Relaxed surfaces of Co2Ge3 (P-3m1)

Miller indices refer to the conventional cell with roughly a = 4.0 Å, c = 5.0 Å. A slab's termination, or an adsorbate's site, needn't be the most stable one. Unless it was free, the lattice is the bulk crystal's, which may come from another functional.

A (0001) slab (6 Co and 9 Ge atoms, net moment 1.8 μB), relaxed in r2SCAN:
15
Lattice="4.044 0 0 -2.022 3.5022 0 0 0 26.973" pbc="T T F"
Ge 0 2.335 6.924
Co 2.022 1.167 8.009
Ge 0 0 8.495
Co 0 2.335 9.457
Ge 2.022 1.167 10.378
Ge 0 2.335 11.781
Co 2.022 1.167 12.801
Ge 0 0 13.486
Co 0 2.335 14.172
Ge 2.022 1.167 15.192
Ge 0 2.335 16.595
Co 2.022 1.167 17.516
Ge 0 0 18.478
Co 0 2.335 18.964
Ge 2.022 1.167 20.049

A (01-11) slab (8 Co and 12 Ge atoms, net moment 2.1 μB), relaxed in r2SCAN:
20
Lattice="4.044 0 0 -2.022 5.9313 0 0 0 24.2731" pbc="T T F"
Ge 2.022 3.321 7.046
Co 0 4.683 7.571
Ge 0 0.038 7.727
Co 2.022 1.214 8.419
Ge 0 2.665 8.711
Ge 0 5.243 9.865
Co 0 0.812 10.232
Ge 2.022 2.076 10.688
Co 0 3.315 11.241
Ge 2.022 4.81 11.604
Ge 0 1.394 12.669
Co 2.022 2.889 13.032
Ge 0 4.128 13.585
Co 2.022 5.392 14.041
Ge 2.022 0.961 14.408
Ge 2.022 3.539 15.562
Co 0 4.99 15.855
Ge 0 0.235 16.546
Co 2.022 1.521 16.702
Ge 0 2.883 17.227
